Relaxed point defects in VSe2Gd2O2 (R-3m)

Each is one defect in a periodic cell, named by the atoms that it adds and removes. Nearby atoms may have rearranged, and its site needn't be the most stable one. Unless it was free, the lattice is the bulk crystal's, which may come from another functional.

One V vacancy (Gd24O24Se24V11, net moment 2.4 μB), relaxed in r2SCAN:
83
Lattice="0 4.4672 9.8726 11.6514 0 0 0 4.4076 -19.7181" pbc="T T T"
Gd 1.933 5.527 -16.256
Gd 9.719 5.527 -16.256
Gd 5.826 5.528 -16.229
O 0 4.433 -15.654
O 3.894 4.433 -15.646
O 7.758 4.433 -15.646
O 1.947 5.519 -13.934
O 5.826 5.526 -13.919
O 9.705 5.519 -13.934
Gd 3.878 4.421 -13.352
Gd 7.774 4.421 -13.352
Gd 0 4.424 -13.344
Se 1.948 3.309 -11.299
Se 5.826 3.3 -11.312
Se 9.703 3.309 -11.299
Se 0 6.574 -11.306
Se 3.883 6.635 -11.297
Se 7.768 6.635 -11.297
V 0 2.204 -9.859
V 3.888 2.204 -9.859
V 7.763 2.204 -9.859
V 1.913 5.586 -9.861
V 9.738 5.586 -9.861
V 5.826 5.534 -9.846
Se 0 4.437 -8.405
Se 3.87 4.437 -8.413
Se 7.781 4.437 -8.413
Se 1.986 7.746 -8.362
Se 9.666 7.746 -8.362
Se 5.826 7.79 -8.412
Gd 1.936 3.324 -6.357
Gd 5.826 3.325 -6.359
Gd 9.715 3.324 -6.357
Gd 0 6.68 -6.399
Gd 3.877 6.667 -6.381
Gd 7.775 6.667 -6.381
O 0 2.222 -5.778
O 3.881 2.216 -5.787
O 7.771 2.216 -5.787
O 1.94 5.547 -5.781
O 5.826 5.545 -5.787
O 9.711 5.547 -5.781
O 1.94 3.328 -4.064
O 5.826 3.33 -4.059
O 9.711 3.328 -4.064
O 0 6.653 -4.067
O 3.881 6.659 -4.058
O 7.771 6.659 -4.058
Gd 3.877 2.207 -3.464
Gd 7.775 2.207 -3.464
Gd 5.826 5.55 -3.486
Gd 1.936 5.551 -3.489
Gd 9.715 5.551 -3.489
Gd 0 2.195 -3.447
Se 1.986 1.129 -1.483
Se 9.666 1.129 -1.483
Se 5.826 1.084 -1.433
Se 0 4.437 -1.441
Se 3.87 4.438 -1.432
Se 7.781 4.438 -1.432
V 3.833 0 0
V 7.819 0 0
V 1.913 3.288 0.016
V 5.826 3.341 0.001
V 9.738 3.288 0.016
Se 3.883 2.24 1.451
Se 7.768 2.24 1.451
Se 0 2.301 1.46
Se 1.948 5.566 1.453
Se 5.826 5.575 1.466
Se 9.703 5.566 1.453
Gd 0 4.451 3.499
Gd 3.878 4.454 3.507
Gd 7.774 4.454 3.507
O 5.826 3.348 4.074
O 1.947 3.356 4.088
O 9.705 3.356 4.088
O 0 4.441 5.808
O 3.894 4.441 5.801
O 7.758 4.441 5.801
Gd 1.933 3.348 6.411
Gd 5.826 3.347 6.383
Gd 9.719 3.348 6.411
